Relaxed point defects in ZnPSe3 (C2/m)

Each is one defect in a periodic cell, named by the atoms that it adds and removes. Nearby atoms may have rearranged, and its site needn't be the most stable one. Unless it was free, the lattice is the bulk crystal's, which may come from another functional.

One Zn vacancy (P10Se30Zn9, charge -2), relaxed in r2SCAN+rVV10:
49
Lattice="-8.3346 0 6.7259 0 10.8682 0 -7.3493 5.4341 -6.7526" pbc="T T T"
Zn -7.354 14.667 -6.739
P -7.325 10.893 -5.644
Se -6.29 5.455 -5.05
Se -6.314 12.772 -5.103
Se -9.444 7.244 -5.036
Se -6.309 9.094 -5.037
Se -7.323 3.584 -1.659
Se -10.4 5.377 -1.674
Se -4.148 5.397 -1.695
Se -7.331 7.246 -1.687
Se -10.52 9.033 -1.689
Se -13.589 10.874 -1.688
Se -7.328 10.852 -1.707
Se -10.478 12.686 -1.696
Se -4.189 12.682 -1.669
Se -4.246 9.021 -1.635
P -12.536 5.449 -1.144
P -6.247 5.424 -1.118
P -3.113 10.846 -1.109
P -9.433 10.85 -1.13
Zn -9.461 7.228 -0.057
Zn -2.946 3.522 0.013
Zn -9.415 3.609 0.004
Zn -3.082 7.256 -0.035
Zn -12.756 8.924 -0.038
Zn -6.274 9.039 0.008
Zn -12.591 12.689 -0.014
Zn -6.224 12.667 -0.007
P -12.566 5.414 1.079
P -6.256 5.421 1.097
P -9.441 10.859 1.084
P -3.141 10.897 1.115
Se -11.454 3.588 1.628
Se -11.483 7.251 1.631
Se -8.381 9.013 1.633
Se -5.279 10.837 1.645
Se -8.341 12.678 1.648
Se -5.172 3.607 1.659
Se -8.356 5.427 1.686
Se -2.098 5.459 1.667
Se -5.193 7.248 1.663
Se -2.093 9.058 1.686
Se -11.54 10.834 1.658
Se -6.214 1.796 4.972
Se -9.392 3.654 5.008
Se -6.258 9.052 5.048
Se -9.39 10.875 5.015
Se -9.351 7.338 5.068
P -8.367 5.446 5.613

One Zn vacancy (P10Se30Zn9, charge -4), loosely relaxed in r2SCAN+rVV10:
49
Lattice="-8.3346 0 6.7259 0 10.8682 0 -7.3493 5.4341 -6.7526" pbc="T T T"
Zn -7.362 14.68 -6.726
P -7.352 10.881 -5.708
Se -6.307 5.486 -5.083
Se -9.411 7.222 -5.073
Se -6.473 9.02 -5.117
Se -6.376 12.769 -5.136
Se -7.276 3.602 -1.817
Se -4.116 5.385 -1.804
Se -7.277 7.228 -1.831
Se -13.507 7.266 -1.727
Se -4.222 12.675 -1.662
Se -13.595 14.503 -1.672
Se -10.375 5.389 -1.636
Se -4.294 9.044 -1.645
Se -10.501 9.092 -1.535
Se -7.399 10.87 -1.548
Se -10.477 12.621 -1.543
P -6.223 5.421 -1.242
P -12.516 5.463 -1.101
P -3.146 10.851 -1.103
P -9.438 10.848 -0.678
Zn -3.085 7.216 -0.16
Zn -9.422 7.287 -0.078
Zn -2.952 3.539 -0.001
Zn -9.382 3.557 -0.045
Zn -12.674 8.992 0.047
Zn -6.321 9.045 0.012
Zn -12.559 12.629 0.026
Zn -6.308 12.686 0.012
P -6.204 5.411 0.981
P -12.555 5.413 1.122
P -3.177 10.891 1.125
Se -8.233 8.713 1.547
Se -5.063 3.632 1.571
Se -8.273 5.414 1.603
Se -2.116 5.491 1.606
Se -5.074 7.2 1.556
Se -11.839 10.809 1.598
P -9.445 10.844 1.621
Se -8.221 12.976 1.565
Se -11.47 3.589 1.661
Se -11.47 7.224 1.693
Se -2.115 9.049 1.66
Se -5.285 10.834 1.696
Se -9.441 3.67 4.963
Se -6.294 5.453 4.953
Se -9.355 7.365 5.018
Se -9.422 10.863 5.007
P -8.384 5.458 5.545

One Zn vacancy (P10Se30Zn9, charge -1, atomic moments summing to 0.7 μB), relaxed in r2SCAN+rVV10:
49
Lattice="-8.3346 0 6.7259 0 10.8682 0 -7.3493 5.4341 -6.7526" pbc="T T T"
Zn -7.358 14.667 -6.742
P -7.339 10.897 -5.645
Se -6.285 5.453 -5.057
Se -6.335 9.068 -5.063
Se -6.307 12.76 -5.089
Se -9.486 7.245 -5.023
Se -7.316 3.578 -1.665
Se -10.385 5.378 -1.668
Se -4.149 5.4 -1.691
Se -7.32 7.247 -1.692
Se -10.508 9.036 -1.695
Se -4.235 9.021 -1.662
Se -13.583 10.874 -1.69
Se -7.318 10.856 -1.707
Se -10.466 12.687 -1.702
Se -4.188 12.684 -1.686
Se -13.603 14.478 -1.696
P -12.52 5.44 -1.143
P -6.248 5.418 -1.112
P -3.125 10.848 -1.109
P -9.422 10.852 -1.13
Zn -9.445 7.252 -0.059
Zn -2.98 3.512 0.01
Zn -9.401 3.605 0.002
Zn -3.121 7.255 -0.03
Zn -12.722 8.94 -0.037
Zn -6.291 9.041 -0.001
Zn -12.559 12.695 -0.019
Zn -6.233 12.672 -0.001
P -12.555 5.417 1.079
P -6.263 5.422 1.102
P -9.439 10.859 1.084
P -3.157 10.883 1.112
Se -11.455 3.594 1.649
Se -11.498 7.264 1.637
Se -5.289 10.828 1.646
Se -5.186 3.603 1.669
Se -8.366 5.434 1.679
Se -2.107 5.444 1.662
Se -5.207 7.258 1.661
Se -8.379 9.019 1.651
Se -2.097 9.044 1.677
Se -11.541 10.846 1.656
Se -8.353 12.684 1.655
Se -6.164 1.807 4.963
Se -9.362 3.632 5.035
Se -9.396 10.889 5.023
Se -9.368 7.324 5.057
P -8.353 5.454 5.617

One P vacancy (P9Se30Zn10, charge +1), loosely relaxed in r2SCAN+rVV10:
49
Lattice="-8.3346 0 6.7259 0 10.8682 0 -7.3493 5.4341 -6.7526" pbc="T T T"
Zn -7.368 14.477 -6.72
P -7.361 10.893 -5.672
Se -6.365 5.42 -5.083
Se -6.307 9.063 -5.11
Se -6.278 12.716 -5.104
Se -7.447 3.536 -1.765
Se -4.075 5.385 -1.752
Se -13.638 7.311 -1.675
Se -10.448 9.019 -1.714
Se -7.302 10.814 -1.706
Se -10.487 12.7 -1.72
Se -4.187 12.706 -1.722
Se -10.414 5.54 -1.627
Se -4.302 9.032 -1.591
Se -6.381 5.611 -1.375
P -12.549 5.49 -1.107
P -9.424 10.873 -1.141
P -3.178 10.874 -1.105
Zn -3.088 7.26 -0.075
Zn -12.605 9.139 -0.082
Zn -12.58 12.735 -0.054
Zn -6.294 12.766 -0.143
Zn -9.43 3.609 -0.004
Zn -3.15 3.656 0.02
Zn -9.755 7.371 0.158
Zn -6.205 9.398 0.206
P -6.333 5.538 1.01
P -12.585 5.425 1.11
P -9.432 10.876 1.074
P -3.124 10.911 1.115
Se -5.303 3.693 1.547
Se -2.035 1.88 1.634
Se -11.493 3.595 1.644
Se -8.422 5.477 1.589
Se -5.209 7.317 1.57
Se -8.349 9.01 1.583
Se -11.533 10.837 1.648
Se -2.118 5.493 1.663
Se -2.124 9.068 1.711
Se -8.34 12.675 1.657
Se -11.627 7.284 1.773
Se -5.215 11.069 1.766
Se -9.441 3.657 5.001
Se -6.238 5.488 4.999
Se -9.372 7.32 5.019
Se -6.231 9.105 5.015
Se -9.412 10.821 5.026
P -8.346 5.464 5.589
Zn -8.377 1.834 6.655

One P vacancy (P9Se30Zn10, charge -1), relaxed in r2SCAN+rVV10:
49
Lattice="-8.3346 0 6.7259 0 10.8682 0 -7.3493 5.4341 -6.7526" pbc="T T T"
P -7.362 10.872 -5.664
Se -6.236 5.438 -5.069
Se -6.314 9.016 -5.094
Se -6.299 12.72 -5.106
Se -9.398 7.245 -5.045
Se -9.438 10.873 -5.005
Se -9.399 14.495 -5.039
Se -10.416 5.416 -1.823
Se -7.465 10.868 -1.807
Se -13.558 7.28 -1.719
Se -7.366 8.123 -1.707
Se -10.756 9.107 -1.673
Se -4.114 9.057 -1.694
Se -10.718 12.635 -1.677
Se -4.097 12.674 -1.707
Se -7.351 13.608 -1.714
Se -13.578 14.447 -1.709
P -12.51 5.428 -1.179
Se -4.775 5.44 -1.204
P -9.595 10.862 -1.087
P -3.049 10.865 -1.132
Zn -9.289 7.375 -0.362
Zn -9.25 3.452 -0.311
Zn -3.163 3.633 0.08
Zn -3.183 7.259 0.058
Zn -12.553 12.688 0.108
Zn -6.187 8.89 0.249
Zn -12.549 9.049 0.169
Zn -6.116 12.855 0.21
P -5.912 5.439 0.715
P -12.474 5.429 1.039
Se -8.111 5.433 0.986
P -3.095 10.869 1.083
P -9.448 10.87 1.151
Se -11.347 3.645 1.591
Se -11.322 7.213 1.571
Se -5.264 10.874 1.589
Se -11.571 10.882 1.737
Se -5.173 3.651 1.797
Se -5.176 7.223 1.798
Se -8.452 9.053 1.776
Se -8.436 12.689 1.755
Se -6.353 5.427 5.009
Se -9.551 3.63 5.102
Se -9.557 7.23 5.081
Se -9.242 10.865 5.096
P -8.415 5.437 5.606
Zn -8.334 1.826 6.683
Zn -8.338 9.047 6.693

One P vacancy (P9Se30Zn10, charge -3), loosely relaxed in r2SCAN+rVV10:
49
Lattice="-8.3346 0 6.7259 0 10.8682 0 -7.3493 5.4341 -6.7526" pbc="T T T"
P -7.355 10.864 -5.581
Se -6.323 5.442 -5.068
Se -6.288 9.022 -5.039
Se -9.421 10.871 -4.957
Se -6.271 12.705 -5.048
Se -10.477 5.433 -1.781
Se -4.176 9.048 -1.758
Se -4.131 12.698 -1.777
Se -13.58 10.857 -1.674
Se -10.478 9.053 -1.617
Se -7.3 10.869 -1.599
Se -10.459 12.703 -1.611
Se -7.249 3.749 -1.494
Se -4.305 5.451 -1.426
Se -7.234 7.173 -1.413
P -12.545 5.434 -1.157
P -3.133 10.862 -1.179
P -9.395 10.87 -1.027
Zn -6.274 12.828 -0.065
Zn -0.024 1.82 -0.009
Zn -9.253 3.657 -0.019
Zn -3.273 3.691 0.018
P -6.273 5.425 0.007
Zn -9.282 7.19 -0.001
Zn -3.299 7.218 0.013
Zn -12.541 9.047 0.021
Zn -0.027 9.039 0.021
Zn -12.53 12.694 -0.001
Zn -6.278 8.906 0.099
P -3.157 10.865 1.042
P -12.553 5.437 1.066
P -9.423 10.871 1.195
Se -5.311 3.687 1.442
Se -8.247 5.422 1.428
Se -5.297 7.112 1.502
Se -2.081 1.82 1.63
Se -11.478 7.253 1.637
Se -2.099 9.028 1.626
Se -5.248 10.871 1.624
Se -11.492 3.624 1.65
Se -11.56 10.874 1.691
Se -8.416 9.038 1.797
Se -8.382 12.686 1.771
Se -9.33 10.859 5.049
Se -6.266 1.841 5.056
Se -9.412 3.616 5.103
Se -9.391 7.244 5.086
Se -6.283 9.03 5.063
P -8.334 5.431 5.675

One P vacancy (P9Se30Zn10, charge -5), relaxed in r2SCAN+rVV10:
49
Lattice="-8.3346 0 6.7259 0 10.8682 0 -7.3493 5.4341 -6.7526" pbc="T T T"
Zn -7.375 14.479 -6.723
P -7.36 10.872 -5.581
Se -6.33 5.442 -5.068
Se -6.238 12.694 -5.059
Se -6.276 9.038 -5.043
Se -9.413 10.878 -4.948
Se -10.488 5.423 -1.794
Se -4.165 9.049 -1.794
Se -4.138 12.699 -1.791
Se -13.558 10.863 -1.661
Se -7.31 3.627 -1.563
Se -4.19 5.431 -1.578
Se -7.32 7.229 -1.581
Se -10.504 9.053 -1.585
Se -10.46 12.701 -1.587
Se -7.317 10.864 -1.547
P -12.545 5.432 -1.16
P -3.136 10.868 -1.204
P -9.405 10.865 -1.001
Zn -0.032 1.817 -0.007
Zn -9.16 3.709 0.036
Zn -3.404 3.736 0.005
P -6.282 5.435 0.01
Zn -9.183 7.117 0.001
Zn -3.427 7.158 -0.029
Zn -6.305 8.791 0.01
Zn -12.527 9.061 0.035
Zn -12.508 12.692 -0.015
Zn -6.261 12.945 0.015
P -3.153 10.866 1.016
P -12.556 5.432 1.065
P -9.406 10.868 1.221
Se -2.06 1.816 1.595
Se -11.515 3.613 1.645
Se -5.247 3.637 1.606
Se -8.345 5.43 1.572
Se -5.254 7.244 1.59
Se -11.495 7.252 1.628
Se -2.087 9.03 1.588
Se -5.235 10.871 1.578
Se -11.545 10.882 1.712
Se -8.417 9.029 1.806
Se -8.388 12.691 1.813
Se -9.331 10.858 5.027
Se -6.278 1.833 5.061
Se -9.377 3.614 5.108
Se -9.354 7.258 5.097
Se -6.305 9.04 5.063
P -8.322 5.434 5.672

One P vacancy (P9Se30Zn10, charge -2, atomic moments summing to 0.7 μB), relaxed in r2SCAN+rVV10:
49
Lattice="-8.3346 0 6.7259 0 10.8682 0 -7.3493 5.4341 -6.7526" pbc="T T T"
Zn -7.369 14.472 -6.735
P -7.36 10.87 -5.581
Se -6.331 5.447 -5.074
Se -6.3 9.026 -5.032
Se -9.432 10.875 -4.956
Se -6.279 12.709 -5.043
Se -10.468 5.433 -1.773
Se -4.141 12.703 -1.766
Se -4.169 9.035 -1.745
Se -13.569 10.856 -1.671
Se -10.455 9.034 -1.619
Se -7.296 10.861 -1.599
Se -10.453 12.696 -1.629
Se -7.247 3.754 -1.459
Se -4.317 5.445 -1.411
Se -7.237 7.137 -1.424
P -12.544 5.432 -1.158
P -3.129 10.864 -1.178
P -9.404 10.866 -1.028
Zn -9.304 3.644 0
Zn -3.227 3.673 0.017
P -6.277 5.433 0.006
Zn -9.319 7.2 0.017
Zn -3.259 7.222 0.012
Zn -12.554 9.037 0.021
Zn -12.537 12.698 0.004
Zn -6.264 12.773 -0.05
Zn -6.289 8.958 0.064
P -3.149 10.867 1.041
P -12.559 5.434 1.063
P -9.424 10.876 1.192
Se -5.317 3.726 1.44
Se -8.233 5.413 1.422
Se -5.31 7.114 1.477
Se -2.095 1.829 1.634
Se -11.479 7.25 1.636
Se -2.107 9.035 1.643
Se -5.257 10.871 1.612
Se -11.502 3.622 1.661
Se -11.555 10.873 1.692
Se -8.403 9.042 1.784
Se -8.38 12.701 1.76
Se -6.254 1.842 5.04
Se -9.332 10.861 5.046
Se -9.411 3.621 5.103
Se -9.387 7.244 5.083
Se -6.274 9.026 5.058
P -8.325 5.434 5.676
Zn -8.341 1.83 6.709

One P vacancy (P9Se30Zn10, charge -4, atomic moments summing to 0.6 μB), relaxed in r2SCAN+rVV10:
49
Lattice="-8.3346 0 6.7259 0 10.8682 0 -7.3493 5.4341 -6.7526" pbc="T T T"
Zn -7.376 14.474 -6.727
P -7.358 10.872 -5.581
Se -6.33 5.442 -5.068
Se -6.251 12.702 -5.054
Se -6.286 9.032 -5.039
Se -9.415 10.876 -4.95
Se -10.488 5.426 -1.786
Se -4.166 9.051 -1.783
Se -4.14 12.702 -1.783
Se -13.616 7.275 -1.692
Se -13.569 10.858 -1.665
Se -10.492 9.05 -1.59
Se -7.308 10.863 -1.572
Se -10.455 12.702 -1.595
Se -7.273 3.677 -1.508
Se -4.25 5.443 -1.502
Se -7.288 7.182 -1.517
P -12.548 5.431 -1.156
P -3.135 10.87 -1.195
P -9.399 10.865 -1.009
Zn -0.023 1.819 -0.012
Zn -9.207 3.672 0.021
Zn -3.325 3.712 0.004
P -6.274 5.433 0.006
Zn -9.228 7.143 0.001
Zn -3.356 7.196 -0.018
Zn -6.308 8.85 0.014
Zn -12.531 9.058 0.041
Zn -12.52 12.696 -0.014
Zn -6.257 12.885 0.009
P -3.159 10.868 1.026
P -12.557 5.434 1.068
P -9.421 10.865 1.212
Se -5.261 3.68 1.532
Se -8.292 5.417 1.504
Se -5.281 7.195 1.525
Se -2.066 1.816 1.606
Se -11.482 7.251 1.633
Se -2.097 9.03 1.6
Se -5.247 10.873 1.597
Se -11.512 3.618 1.654
Se -11.558 10.884 1.711
Se -8.415 9.035 1.8
Se -8.391 12.684 1.798
Se -9.332 10.859 5.037
Se -9.394 3.614 5.102
Se -9.37 7.251 5.084
Se -6.299 9.034 5.063
P -8.33 5.433 5.674

One Se vacancy (P10Se29Zn10, charge -2), loosely relaxed in r2SCAN+rVV10:
49
Lattice="-8.3346 0 6.7259 0 10.8682 0 -7.3493 5.4341 -6.7526" pbc="T T T"
P -7.153 10.887 -5.268
Se -6.345 8.387 -5.25
Se -6.37 13.301 -5.225
Se -9.504 7.22 -4.994
Se -9.404 10.874 -5.008
Se -9.482 14.539 -5.005
Se -10.424 5.4 -1.773
Se -7.355 3.591 -1.656
Se -4.201 5.435 -1.734
Se -7.349 7.252 -1.687
Se -4.126 9.024 -1.698
Se -10.518 9.063 -1.702
Se -7.303 10.837 -1.69
Se -10.468 12.676 -1.73
Se -4.125 12.717 -1.705
Se -13.566 10.876 -1.531
P -12.522 5.424 -1.089
P -6.264 5.423 -1.113
P -9.434 10.865 -1.138
P -3.159 10.87 -1.066
Zn -9.471 7.191 -0.173
Zn -9.467 3.655 -0.089
Zn -6.314 9.014 -0.014
Zn -6.266 12.706 -0.037
Zn -12.668 12.815 0.136
Zn -3.004 3.639 0.15
Zn -3.02 7.235 0.153
Zn -12.642 8.93 0.17
P -12.708 5.441 1.136
P -6.262 5.433 1.103
P -9.457 10.873 1.086
P -3.216 10.877 1.149
Se -11.37 3.674 1.545
Se -11.319 7.175 1.532
Se -5.165 3.619 1.65
Se -5.179 7.27 1.63
Se -5.372 10.87 1.579
Se -8.394 12.707 1.644
Se -8.329 5.446 1.71
Se -8.418 9.037 1.659
Se -11.57 10.885 1.677
Se -6.116 1.793 4.863
Se -6.157 9.051 4.912
Se -9.441 3.738 5.096
Se -9.453 7.141 5.102
Se -9.321 10.87 5.121
P -8.271 5.441 5.949
Zn -8.272 1.931 6.319
Zn -8.342 8.948 6.38

One Se vacancy (P10Se29Zn10, charge -4), loosely relaxed in r2SCAN+rVV10:
49
Lattice="-8.3346 0 6.7259 0 10.8682 0 -7.3493 5.4341 -6.7526" pbc="T T T"
Zn -7.324 14.617 -6.669
P -7.313 10.747 -5.506
Se -8.491 7.927 -5.393
Se -6.436 12.858 -5.188
Se -6.218 5.486 -5.04
Se -9.448 14.609 -5.003
Se -7.387 3.588 -1.674
Se -4.187 5.339 -1.734
Se -10.466 5.49 -1.741
Se -7.318 7.22 -1.673
Se -10.339 9.054 -1.749
Se -7.369 10.858 -1.677
Se -4.189 12.705 -1.576
Se -4.223 9.05 -1.547
Se -10.579 12.651 -1.487
P -12.535 5.413 -1.088
P -6.25 5.377 -1.125
P -9.423 10.887 -0.89
P -3.209 10.903 -0.83
Zn -12.545 9.207 -0.626
Zn -9.472 7.24 -0.023
Zn -2.916 7.511 -0.022
Zn -6.207 12.524 0.015
Zn -9.281 3.49 0.141
Zn -6.329 8.974 0.061
Zn -2.903 3.735 0.18
Zn -12.644 12.271 0.359
P -12.482 5.301 1.139
P -6.205 5.357 1.091
P -9.554 10.883 1.352
P -3.182 11.093 1.406
Se -2.168 5.769 1.539
Se -12.496 10.135 1.493
Se -11.428 3.388 1.582
Se -8.33 5.421 1.634
Se -8.41 8.967 1.638
Se -8.12 12.663 1.618
Se -5.108 3.541 1.653
Se -5.214 7.19 1.686
Se -5.377 10.689 1.655
Se -11.293 6.98 1.779
Se -9.474 3.858 4.702
Se -6.346 5.62 4.833
Se -6.263 1.859 5.041
Se -9.337 7.358 5.017
Se -6.304 9.146 4.996
Se -9.508 10.772 5.014
P -8.369 5.493 5.68
Zn -8.518 1.928 6.05

One Se vacancy (P10Se29Zn10, charge -1, atomic moments summing to 0.6 μB), loosely relaxed in r2SCAN+rVV10:
49
Lattice="-8.3346 0 6.7259 0 10.8682 0 -7.3493 5.4341 -6.7526" pbc="T T T"
P -7.283 10.866 -5.451
Se -6.299 8.66 -5.212
Se -6.311 13.011 -5.185
Se -9.403 7.233 -5.06
Se -9.367 14.525 -5.064
Se -10.466 5.401 -1.715
Se -4.202 5.438 -1.715
Se -7.354 7.258 -1.671
Se -4.136 9.026 -1.686
Se -10.502 9.054 -1.703
Se -7.295 10.851 -1.714
Se -10.46 12.687 -1.715
Se -4.147 12.709 -1.693
Se -13.574 14.469 -1.717
Se -7.363 3.598 -1.643
Se -13.571 10.873 -1.637
P -6.277 5.427 -1.103
P -9.415 10.864 -1.139
P -3.122 10.871 -1.091
P -12.561 5.428 -1.034
Zn -9.459 7.187 -0.101
Zn -9.458 3.663 -0.013
Zn -6.308 9.038 -0.011
Zn -6.271 12.686 -0.022
Zn -3.095 3.607 0.077
Zn -3.091 7.255 0.084
Zn -12.526 8.976 0.093
Zn -12.531 12.771 0.054
P -6.261 5.436 1.113
P -9.425 10.872 1.082
P -3.142 10.876 1.122
P -12.717 5.447 1.175
Se -11.424 3.66 1.613
Se -11.368 7.205 1.582
Se -5.196 7.285 1.648
Se -5.273 10.852 1.635
Se -8.357 12.699 1.649
Se -5.197 3.598 1.665
Se -8.347 5.447 1.703
Se -2.124 5.427 1.694
Se -8.384 9.044 1.668
Se -11.537 10.885 1.667
Se -6.17 1.817 4.972
Se -9.455 3.705 5.028
Se -9.454 7.174 5.049
Se -9.303 10.877 5.097
P -8.289 5.435 5.778
Zn -8.36 1.993 6.42
Zn -8.428 8.898 6.504

One Se vacancy (P10Se29Zn10, charge -3, atomic moments summing to 0.7 μB), relaxed in r2SCAN+rVV10:
49
Lattice="-8.3346 0 6.7259 0 10.8682 0 -7.3493 5.4341 -6.7526" pbc="T T T"
P -7.328 10.732 -5.55
Se -8.807 7.728 -5.353
Se -6.484 12.79 -5.111
Se -6.222 5.365 -5.037
Se -9.369 14.62 -5.033
Se -7.392 3.6 -1.663
Se -4.181 5.327 -1.722
Se -10.462 5.528 -1.727
Se -7.303 7.228 -1.696
Se -10.329 9.045 -1.704
Se -7.332 10.841 -1.696
Se -4.183 12.697 -1.659
Se -13.643 7.315 -1.627
Se -4.232 9.026 -1.549
Se -10.547 12.65 -1.494
P -12.526 5.429 -1.073
P -6.254 5.399 -1.12
P -3.188 10.895 -0.956
P -9.389 10.889 -0.905
Zn -12.514 9.217 -0.558
Zn -6.233 12.602 -0.079
Zn -9.438 7.249 0.034
Zn -2.92 7.493 -0.033
Zn -15.597 14.516 -0.033
Zn -9.293 3.489 0.139
Zn -6.32 9.044 0.06
Zn -3.054 3.785 0.163
Zn -12.636 12.266 0.423
P -12.47 5.297 1.149
P -6.224 5.412 1.099
P -9.511 10.894 1.32
P -3.098 11.046 1.272
Se -2.188 5.736 1.517
Se -11.421 3.381 1.595
Se -8.348 5.436 1.645
Se -8.331 9.008 1.641
Se -12.576 10.143 1.562
Se -8.108 12.654 1.619
Se -5.175 3.575 1.674
Se -5.219 7.243 1.686
Se -5.274 10.845 1.667
Se -11.338 7.008 1.797
Se -9.446 3.823 4.782
Se -6.31 5.65 4.864
Se -9.478 10.782 4.942
Se -9.334 7.359 5.006
Se -6.254 9.142 4.984
P -8.34 5.503 5.669
Zn -8.552 1.876 6.134

One interstitial Zn atom (P10Se30Zn11, charge +2), relaxed in r2SCAN+rVV10:
51
Lattice="-8.3346 0 6.7259 0 10.8682 0 -7.3493 5.4341 -6.7526" pbc="T T T"
Zn -7.365 14.493 -6.716
P -7.286 10.925 -5.632
Se -6.207 8.993 -5.265
Se -6.332 5.483 -5.051
Se -9.396 14.448 -5.092
Se -9.349 10.771 -4.958
Se -6.214 12.719 -5.04
Se -7.359 3.585 -1.677
Se -10.455 5.405 -1.739
Se -4.16 5.408 -1.696
Se -7.287 7.262 -1.718
Se -10.478 12.696 -1.655
Se -4.247 12.725 -1.682
Se -10.512 9.023 -1.59
Se -4.241 9.057 -1.636
Se -7.338 10.776 -1.634
P -6.268 5.404 -1.118
P -12.541 5.461 -1.12
P -3.152 10.916 -1.124
P -9.438 10.875 -1.035
Zn -12.776 9.129 -0.531
Zn -9.331 7.168 -0.183
Zn -12.605 12.836 -0.125
Zn -9.365 3.617 0.045
Zn -3.174 3.586 0.002
Zn -6.264 12.658 -0.029
Zn -3.092 7.028 0.11
Zn -6.427 9.014 0.161
P -12.571 5.434 1.107
P -6.24 5.431 1.096
P -3.117 10.836 1.09
P -9.342 10.88 1.183
Se -2.052 1.818 1.636
Se -11.5 3.604 1.639
Se -5.147 7.273 1.635
Se -5.164 3.636 1.708
Se -8.348 5.469 1.672
Se -11.267 7.124 1.718
Se -5.217 10.864 1.679
Se -8.253 12.721 1.672
Se -8.401 9.005 1.776
Se -11.439 11.137 1.801
Zn -12.387 9.089 2.658
Se -6.301 5.606 4.94
Se -6.355 1.773 4.962
Se -6.316 9.103 5.044
Se -9.402 10.833 4.969
Se -9.414 3.621 5.051
Se -9.48 7.285 5.128
P -8.384 5.461 5.624
Zn -8.456 1.661 6.588

One interstitial Zn atom (P10Se30Zn11, charge -2), loosely relaxed in r2SCAN+rVV10:
51
Lattice="-8.3346 0 6.7259 0 10.8682 0 -7.3493 5.4341 -6.7526" pbc="T T T"
Zn -7.313 14.526 -6.67
Zn -7.283 7.192 -6.645
P -7.303 10.863 -5.541
Se -6.185 12.691 -5.06
Se -6.362 5.418 -5.031
Se -6.199 9.04 -5.019
Se -9.377 10.864 -4.989
Se -4.182 9.023 -1.779
Se -4.16 12.688 -1.788
Se -3.697 5.376 -1.651
Se -10.483 5.454 -1.667
P -6.316 5.515 -1.712
Se -10.536 9.104 -1.651
Se -13.501 10.828 -1.719
Se -7.621 3.587 -1.642
Se -7.311 10.895 -1.601
Se -10.483 12.729 -1.603
Se -7.746 7.362 -1.542
P -12.566 5.417 -1.184
P -3.151 10.853 -1.191
P -9.445 10.887 -1.055
Zn -3.089 3.569 -0.064
Zn -3.114 7.258 -0.107
Zn -6.348 8.927 -0.071
Zn -12.551 9.112 -0.05
Zn -12.561 12.592 -0.115
Zn -6.326 12.842 -0.107
Zn -9.291 3.761 0.248
Zn -9.332 7.091 0.343
P -6.266 5.46 0.502
P -12.624 5.417 1.026
P -3.155 10.855 1.029
P -9.407 10.874 1.166
Se -5.167 3.674 1.355
Se -5.148 7.216 1.372
Se -2.059 1.807 1.622
Se -11.624 3.559 1.637
Se -11.614 7.282 1.646
Se -2.07 9.026 1.61
Se -5.229 10.869 1.629
Se -11.515 10.871 1.724
Se -8.349 9.07 1.784
Se -8.346 12.689 1.758
Se -8.611 5.405 1.995
Zn -10.478 5.332 3.372
Se -9.364 10.86 5.027
Se -6.327 1.805 5.068
Se -9.17 3.521 5.127
Se -9.196 7.296 5.112
Se -6.334 9.025 5.066
P -8.223 5.419 5.724

One interstitial Zn atom (P10Se30Zn11, charge +1, atomic moments summing to 0.7 μB), loosely relaxed in r2SCAN+rVV10:
51
Lattice="-8.3346 0 6.7259 0 10.8682 0 -7.3493 5.4341 -6.7526" pbc="T T T"
Se -5.947 8.801 -5.421
P -7.325 10.926 -5.402
Se -6.319 5.419 -5.065
Se -6.293 12.871 -5.07
Se -7.392 3.59 -1.675
Se -10.43 5.419 -1.742
Se -4.184 5.41 -1.746
Se -7.279 7.277 -1.734
Se -4.242 9.07 -1.654
Se -4.203 12.75 -1.697
Se -10.516 9 -1.566
Se -7.359 10.755 -1.623
Se -10.486 12.667 -1.646
P -12.532 5.474 -1.16
P -6.272 5.407 -1.147
P -3.137 10.927 -1.137
P -9.458 10.864 -1.005
Zn -12.803 9.113 -0.644
Zn -9.336 7.172 -0.167
Zn -6.244 12.688 -0.057
Zn -12.679 12.824 -0.089
Zn -9.387 3.64 0.047
Zn -3.101 3.64 0.023
Zn -0.027 9.018 -0.021
Zn -3.109 7.09 0.084
Zn -6.469 8.996 0.152
P -12.563 5.425 1.081
P -6.238 5.432 1.065
P -3.143 10.86 1.079
P -9.375 10.901 1.214
Se -2.07 1.827 1.642
Se -11.502 3.568 1.579
Se -5.192 7.299 1.609
Se -5.258 10.881 1.626
Se -5.187 3.63 1.681
Se -8.335 5.493 1.661
Se -2.079 9.061 1.673
Se -8.256 12.734 1.667
Se -2.178 5.408 1.752
Se -11.149 6.99 1.812
Se -8.444 9.02 1.81
Se -11.45 11.126 1.876
Zn -12.291 8.966 2.64
Se -6.335 1.737 4.83
Se -6.343 5.654 4.986
Se -6.263 9.103 4.992
Se -9.37 10.86 5.004
Se -9.375 3.629 5.131
Se -9.48 7.257 5.174
P -8.38 5.464 5.826
Zn -8.375 1.687 6.656
